Relaxed structures from a DFT study of interstitial vanadium (V, which isn't a vacancy) in Si (Fd-3m)

They can include metastable forms and reference structures, such as a clean host or a free molecule. Learned potentials proposed many of the starting structures, and made any amorphous part.

A periodic cell (Si512V, net moment 5 μB), relaxed in r2SCAN:
513
Lattice="21.777 0 0 0 0 21.777 0 -21.777 0" pbc="T T T"
Si 2.722 -19.055 0
Si 8.167 -19.058 0.003
Si 13.611 -19.055 0
Si 19.055 -19.054 0
Si 0 -16.332 -0.001
Si 5.444 -16.332 0
Si 10.89 -16.334 0.002
Si 16.333 -16.333 0
Si 2.722 -13.61 0
Si 8.166 -13.611 0
Si 13.614 -13.611 0.003
Si 19.054 -13.61 0
Si 0 -10.888 0
Si 5.444 -10.888 0
Si 10.888 -10.889 0
Si 16.332 -10.888 0
Si 2.721 -8.166 0
Si 8.166 -8.167 0
Si 13.61 -8.166 0
Si 19.051 -8.165 0.003
Si -0.002 -5.442 0.002
Si 5.444 -5.444 0
Si 10.888 -5.444 -0.001
Si 16.332 -5.444 0
Si 2.721 -2.718 0.003
Si 8.166 -2.722 0
Si 13.61 -2.722 0
Si 19.054 -2.721 0
Si -0.001 0.001 0
Si 5.444 0 0
Si 10.889 -0.001 0
Si 16.332 0 0
Si 1.36 -20.416 1.361
Si 6.804 -20.417 1.362
Si 12.249 -20.416 1.361
Si 17.693 -20.416 1.361
Si 4.082 -17.694 1.361
Si 9.527 -17.694 1.362
Si 14.971 -17.694 1.361
Si 20.415 -17.694 1.36
Si 1.361 -14.971 1.361
Si 6.805 -14.972 1.361
Si 12.25 -14.972 1.362
Si 17.693 -14.972 1.361
Si 4.083 -12.249 1.361
Si 9.527 -12.25 1.361
Si 14.973 -12.25 1.362
Si 20.415 -12.25 1.361
Si 1.36 -9.527 1.361
Si 6.805 -9.528 1.361
Si 12.249 -9.527 1.361
Si 17.692 -9.528 1.362
Si 4.082 -6.805 1.361
Si 9.527 -6.805 1.361
Si 14.971 -6.805 1.361
Si 20.415 -6.805 1.362
Si 1.36 -4.082 1.362
Si 6.805 -4.083 1.361
Si 12.249 -4.083 1.36
Si 17.693 -4.083 1.361
Si 4.082 -1.359 1.362
Si 9.527 -1.361 1.361
Si 14.971 -1.361 1.361
Si 20.415 -1.361 1.361
Si -0.001 -19.055 2.721
Si 5.444 -19.055 2.722
Si 10.889 -19.055 2.723
Si 16.332 -19.055 2.722
Si 2.722 -16.333 2.722
Si 8.166 -16.333 2.722
Si 13.611 -16.333 2.723
Si 19.054 -16.333 2.721
Si -0.001 -13.61 2.722
Si 5.444 -13.61 2.722
Si 10.888 -13.611 2.722
Si 16.332 -13.61 2.722
Si 2.722 -10.888 2.722
Si 8.166 -10.889 2.722
Si 13.61 -10.888 2.722
Si 19.054 -10.888 2.722
Si -0.001 -8.166 2.722
Si 5.444 -8.166 2.722
Si 10.888 -8.166 2.722
Si 16.332 -8.166 2.722
Si 2.722 -5.444 2.722
Si 8.166 -5.444 2.722
Si 13.611 -5.444 2.721
Si 19.054 -5.444 2.723
Si -0.001 -2.721 2.723
Si 5.444 -2.722 2.722
Si 10.889 -2.722 2.721
Si 16.332 -2.722 2.722
Si 2.722 0 2.722
Si 8.166 0 2.722
Si 13.61 0 2.722
Si 19.054 0 2.722
Si 4.083 -20.417 4.082
Si 9.527 -20.416 4.083
Si 14.971 -20.416 4.083
Si 20.415 -20.416 4.083
Si 1.36 -17.695 4.082
Si 6.805 -17.694 4.083
Si 12.249 -17.694 4.084
Si 17.693 -17.694 4.083
Si 4.083 -14.972 4.083
Si 9.527 -14.972 4.083
Si 14.971 -14.972 4.083
Si 20.415 -14.972 4.082
Si 1.36 -12.25 4.083
Si 6.805 -12.25 4.083
Si 12.249 -12.25 4.083
Si 17.692 -12.249 4.082
Si 4.083 -9.527 4.083
Si 9.527 -9.527 4.083
Si 14.973 -9.528 4.082
Si 20.416 -9.527 4.083
Si 1.36 -6.805 4.083
Si 6.805 -6.805 4.083
Si 12.25 -6.805 4.082
Si 17.693 -6.805 4.083
Si 4.082 -4.083 4.083
Si 9.527 -4.082 4.082
Si 14.971 -4.083 4.083
Si 20.415 -4.083 4.084
Si 1.361 -1.361 4.083
Si 6.804 -1.359 4.082
Si 12.249 -1.361 4.083
Si 17.693 -1.361 4.083
Si 2.721 -19.058 5.441
Si 8.166 -19.055 5.444
Si 13.61 -19.054 5.444
Si 19.054 -19.055 5.444
Si -0.002 -16.334 5.442
Si 5.444 -16.332 5.444
Si 10.888 -16.332 5.445
Si 16.332 -16.333 5.444
Si 2.721 -13.611 5.443
Si 8.166 -13.611 5.444
Si 13.61 -13.61 5.444
Si 19.051 -13.611 5.44
Si 0 -10.888 5.444
Si 5.444 -10.888 5.443
Si 10.888 -10.888 5.444
Si 16.333 -10.888 5.444
Si 2.722 -8.166 5.444
Si 8.166 -8.166 5.443
Si 13.614 -8.165 5.441
Si 19.055 -8.166 5.444
Si 0 -5.444 5.444
Si 5.444 -5.444 5.444
Si 10.89 -5.443 5.442
Si 16.333 -5.444 5.444
Si 2.722 -2.722 5.444
Si 8.167 -2.718 5.44
Si 13.611 -2.721 5.444
Si 19.055 -2.722 5.444
Si -0.001 0 5.444
Si 5.444 0 5.444
Si 10.889 0.001 5.444
Si 16.332 0 5.444
Si 1.36 -20.417 6.804
Si 6.805 -20.416 6.805
Si 12.249 -20.415 6.805
Si 17.693 -20.416 6.805
Si 4.083 -17.7 6.799
Si 9.526 -17.693 6.806
Si 14.971 -17.694 6.805
Si 20.415 -17.694 6.804
Si 1.359 -14.973 6.801
Si 6.804 -14.971 6.806
Si 12.249 -14.971 6.806
Si 17.692 -14.972 6.804
Si 4.082 -12.25 6.804
Si 9.526 -12.249 6.806
Si 14.971 -12.25 6.805
Si 20.41 -12.249 6.799
Si 1.361 -9.528 6.806
Si 6.805 -9.527 6.804
Si 12.255 -9.528 6.8
Si 17.694 -9.527 6.805
Si 4.083 -6.806 6.806
Si 9.529 -6.804 6.801
Si 14.973 -6.805 6.804
Si 20.416 -6.806 6.805
Si 1.361 -4.083 6.805
Si 6.804 -4.077 6.799
Si 12.25 -4.083 6.805
Si 17.694 -4.083 6.805
Si 4.082 -1.361 6.805
Si 9.527 -1.36 6.804
Si 14.971 -1.361 6.805
Si 20.415 -1.361 6.805
Si -0.002 -19.057 8.165
Si 5.444 -19.054 8.166
Si 10.888 -19.054 8.166
Si 16.332 -19.055 8.166
Si 2.718 -16.343 8.155
Si 8.165 -16.333 8.167
Si 13.61 -16.332 8.166
Si 19.052 -16.334 8.164
Si 5.443 -13.608 8.166
Si 10.888 -13.61 8.167
Si 16.332 -13.611 8.166
Si 21.766 -13.614 8.155
Si 2.724 -10.889 8.166
Si 8.163 -10.888 8.167
Si 13.61 -10.888 8.167
Si 19.055 -10.888 8.166
Si 0 -8.167 8.166
Si 5.444 -8.169 8.166
Si 10.898 -8.163 8.156
Si 16.333 -8.166 8.166
Si 2.723 -5.444 8.166
Si 8.17 -5.434 8.156
Si 13.613 -5.443 8.165
Si 19.055 -5.444 8.166
Si 0 -2.722 8.166
Si 5.444 -2.722 8.166
Si 10.89 -2.72 8.165
Si 16.333 -2.722 8.166
Si 2.722 0 8.166
Si 8.166 0.001 8.166
Si 13.611 0.001 8.166
Si 19.054 0 8.166
Si 4.082 -20.416 9.527
Si 9.527 -20.416 9.527
Si 14.971 -20.416 9.527
Si 20.415 -20.417 9.527
Si 1.359 -17.697 9.525
Si 6.804 -17.693 9.529
Si 12.249 -17.693 9.528
Si 17.692 -17.694 9.527
Si 4.086 -14.988 9.51
Si 9.528 -14.973 9.527
Si 14.971 -14.972 9.527
Si 20.412 -14.973 9.525
Si 6.805 -12.251 9.535
Si 1.344 -12.246 9.51
Si 12.249 -12.249 9.529
Si 17.693 -12.25 9.527
Si 4.081 -9.527 9.535
Si 9.544 -9.532 9.511
Si 14.972 -9.527 9.527
Si 20.416 -9.528 9.529
Si 1.359 -6.804 9.526
Si 6.801 -6.789 9.511
Si 12.253 -6.804 9.526
Si 17.694 -6.805 9.527
Si 4.083 -4.084 9.528
Si 9.529 -4.079 9.526
Si 14.973 -4.082 9.527
Si 20.416 -4.083 9.528
Si 1.36 -1.361 9.527
Si 6.805 -1.361 9.527
Si 12.25 -1.36 9.527
Si 17.693 -1.361 9.527
Si 2.675 -13.657 10.84
Si 8.214 -8.119 10.841
Si 2.721 -19.055 10.888
Si 8.166 -19.055 10.889
Si 13.61 -19.055 10.889
Si 19.051 -19.058 10.888
Si 5.443 -16.332 10.891
Si 10.888 -16.333 10.889
Si 16.332 -16.333 10.888
Si 21.767 -16.342 10.884
Si 8.167 -13.612 10.887
Si 13.611 -13.611 10.889
Si 19.054 -13.611 10.888
Si 0 -10.889 10.89
Si 5.444 -10.888 10.885
Si 10.888 -10.888 10.891
Si 16.333 -10.888 10.888
Si 2.72 -8.165 10.887
Si 13.611 -8.166 10.888
Si 19.055 -8.166 10.888
Si 0 -5.444 10.889
Si 5.444 -5.444 10.891
Si 10.898 -5.434 10.885
Si 16.333 -5.444 10.888
Si 2.722 -2.722 10.888
Si 8.166 -2.721 10.888
Si 13.614 -2.719 10.887
Si 19.055 -2.722 10.888
Si -0.001 0 10.888
Si 5.444 0 10.888
Si 10.888 0.001 10.888
Si 16.332 0 10.888
Si 1.36 -20.416 12.249
Si 6.805 -20.416 12.25
Si 12.249 -20.416 12.25
Si 17.692 -20.417 12.25
Si 4.082 -17.695 12.249
Si 14.971 -17.694 12.25
Si 20.41 -17.699 12.25
Si 6.805 -14.964 12.249
Si 17.693 -14.972 12.249
Si 4.009 -12.324 12.179
Si 9.52 -12.251 12.249
Si 14.971 -12.25 12.25
Si 20.414 -12.25 12.249
Si 1.368 -9.527 12.249
Si 6.877 -9.455 12.178
Si 12.25 -9.527 12.249
Si 17.693 -9.527 12.25
Si 4.081 -6.812 12.249
Si 14.972 -6.805 12.25
Si 1.361 -4.084 12.25
Si 6.805 -4.082 12.249
Si 12.255 -4.077 12.25
Si 17.694 -4.083 12.249
Si 4.083 -1.361 12.25
Si 9.527 -1.361 12.25
Si 14.973 -1.36 12.25
Si 20.416 -1.361 12.249
Si 9.526 -17.693 12.25
Si 1.344 -14.988 12.253
Si 12.249 -14.971 12.25
Si 9.543 -6.789 12.254
Si 20.416 -6.806 12.25
Si 0 -19.055 13.61
Si 5.444 -19.055 13.61
Si 10.888 -19.055 13.611
Si 16.332 -19.055 13.611
Si 2.724 -16.332 13.609
Si 8.164 -16.332 13.612
Si 13.61 -16.333 13.611
Si 19.055 -16.332 13.61
Si 0 -13.608 13.609
Si 5.443 -13.615 13.611
Si 10.888 -13.608 13.612
Si 16.333 -13.611 13.611
Si 2.718 -10.889 13.611
V 5.443 -10.889 13.611
Si 8.169 -10.888 13.611
Si 13.611 -10.889 13.611
Si 19.054 -10.888 13.61
Si 0 -8.168 13.612
Si 5.444 -8.163 13.61
Si 10.888 -8.169 13.61
Si 16.332 -8.166 13.611
Si 2.724 -5.444 13.612
Si 8.163 -5.444 13.61
Si 13.61 -5.444 13.61
Si 19.055 -5.444 13.611
Si 0 -2.722 13.61
Si 5.444 -2.721 13.611
Si 10.888 -2.722 13.61
Si 16.332 -2.722 13.61
Si 2.722 0 13.61
Si 8.166 0 13.611
Si 13.61 0 13.611
Si 19.054 0 13.61
Si 4.083 -20.416 14.972
Si 9.527 -20.416 14.972
Si 14.973 -20.417 14.972
Si 20.415 -20.416 14.972
Si 1.361 -17.693 14.971
Si 6.805 -17.695 14.972
Si 12.255 -17.7 14.972
Si 17.693 -17.694 14.972
Si 4.081 -14.965 14.973
Si 9.544 -14.989 14.968
Si 14.972 -14.972 14.972
Si 20.416 -14.97 14.971
Si 1.367 -12.251 14.973
Si 6.875 -12.324 15.046
Si 12.251 -12.25 14.972
Si 17.693 -12.249 14.972
Si 4.009 -9.457 15.045
Si 9.52 -9.527 14.973
Si 14.971 -9.527 14.972
Si 20.414 -9.527 14.972
Si 1.344 -6.788 14.968
Si 6.805 -6.813 14.973
Si 12.248 -6.806 14.971
Si 17.693 -6.805 14.972
Si 4.082 -4.082 14.972
Si 9.526 -4.084 14.971
Si 14.971 -4.083 14.972
Si 20.409 -4.077 14.972
Si 1.36 -1.361 14.972
Si 6.805 -1.361 14.972
Si 12.249 -1.361 14.972
Si 17.692 -1.359 14.972
Si 2.722 -19.054 16.332
Si 8.166 -19.055 16.333
Si 13.614 -19.058 16.334
Si 19.054 -19.055 16.332
Si 0 -16.332 16.332
Si 5.445 -16.332 16.331
Si 10.899 -16.343 16.336
Si 16.333 -16.333 16.333
Si 2.72 -13.612 16.334
Si 13.611 -13.611 16.333
Si 19.054 -13.61 16.332
Si 0 -10.887 16.331
Si 5.443 -10.889 16.337
Si 10.888 -10.89 16.331
Si 16.332 -10.888 16.333
Si 8.167 -8.165 16.334
Si 13.61 -8.166 16.333
Si 19.054 -8.166 16.333
Si 5.442 -5.444 16.33
Si 10.888 -5.444 16.332
Si 16.332 -5.444 16.333
Si 21.766 -5.433 16.336
Si 2.721 -2.721 16.333
Si 8.166 -2.722 16.333
Si 13.61 -2.722 16.332
Si 19.051 -2.718 16.333
Si -0.001 0.001 16.333
Si 5.444 0 16.333
Si 10.888 0 16.333
Si 16.332 0 16.333
Si 8.214 -13.658 16.38
Si 2.674 -8.118 16.38
Si 1.361 -20.415 17.694
Si 6.805 -20.416 17.694
Si 12.25 -20.417 17.694
Si 17.693 -20.416 17.694
Si 4.083 -17.693 17.693
Si 9.529 -17.697 17.696
Si 14.972 -17.695 17.694
Si 20.415 -17.693 17.693
Si 1.359 -14.973 17.695
Si 6.801 -14.988 17.71
Si 12.253 -14.974 17.696
Si 17.693 -14.972 17.694
Si 4.081 -12.251 17.687
Si 9.544 -12.246 17.711
Si 14.971 -12.25 17.694
Si 20.416 -12.249 17.693
Si 1.344 -9.531 17.71
Si 6.805 -9.527 17.686
Si 12.248 -9.528 17.693
Si 17.693 -9.527 17.694
Si 4.086 -6.788 17.711
Si 9.528 -6.804 17.695
Si 14.971 -6.805 17.694
Si 20.412 -6.803 17.695
Si 1.359 -4.079 17.696
Si 6.804 -4.084 17.693
Si 12.249 -4.083 17.693
Si 17.692 -4.082 17.694
Si 4.082 -1.361 17.694
Si 9.527 -1.361 17.694
Si 14.971 -1.361 17.694
Si 20.414 -1.36 17.694
Si 0 -19.054 19.054
Si 5.444 -19.055 19.054
Si 10.89 -19.057 19.056
Si 16.333 -19.055 19.055
Si 2.723 -16.332 19.055
Si 8.17 -16.343 19.065
Si 13.613 -16.334 19.056
Si 19.055 -16.332 19.054
Si 0 -13.609 19.055
Si 5.445 -13.608 19.054
Si 10.899 -13.614 19.065
Si 16.333 -13.611 19.055
Si 2.724 -10.887 19.054
Si 8.164 -10.89 19.054
Si 13.61 -10.889 19.055
Si 19.054 -10.888 19.054
Si 5.443 -8.168 19.054
Si 10.888 -8.167 19.055
Si 16.332 -8.166 19.055
Si 21.766 -8.162 19.065
Si 2.718 -5.433 19.065
Si 8.165 -5.444 19.055
Si 13.61 -5.444 19.054
Si 19.052 -5.442 19.056
Si -0.002 -2.719 19.056
Si 5.444 -2.722 19.055
Si 10.888 -2.722 19.054
Si 16.332 -2.721 19.055
Si 2.722 0.001 19.055
Si 8.166 0 19.055
Si 13.611 -0.001 19.055
Si 19.054 0.001 19.055
Si 4.082 -20.416 20.416
Si 9.527 -20.417 20.417
Si 14.971 -20.416 20.416
Si 20.415 -20.415 20.416
Si 1.361 -17.693 20.416
Si 6.805 -17.699 20.421
Si 12.25 -17.694 20.417
Si 17.694 -17.694 20.416
Si 4.083 -14.97 20.415
Si 9.529 -14.973 20.42
Si 14.972 -14.972 20.417
Si 20.415 -14.971 20.416
Si 6.805 -12.25 20.417
Si 1.362 -12.249 20.415
Si 12.255 -12.25 20.422
Si 17.693 -12.25 20.416
Si 4.082 -9.527 20.417
Si 9.526 -9.528 20.415
Si 14.971 -9.527 20.416
Si 20.41 -9.527 20.421
Si 1.359 -6.803 20.419
Si 6.804 -6.807 20.415
Si 12.249 -6.806 20.416
Si 17.692 -6.805 20.416
Si 4.082 -4.077 20.422
Si 9.526 -4.083 20.416
Si 14.971 -4.083 20.416
Si 20.415 -4.082 20.416
Si 1.36 -1.36 20.417
Si 6.805 -1.361 20.416
Si 12.249 -1.362 20.416
Si 17.693 -1.361 20.416
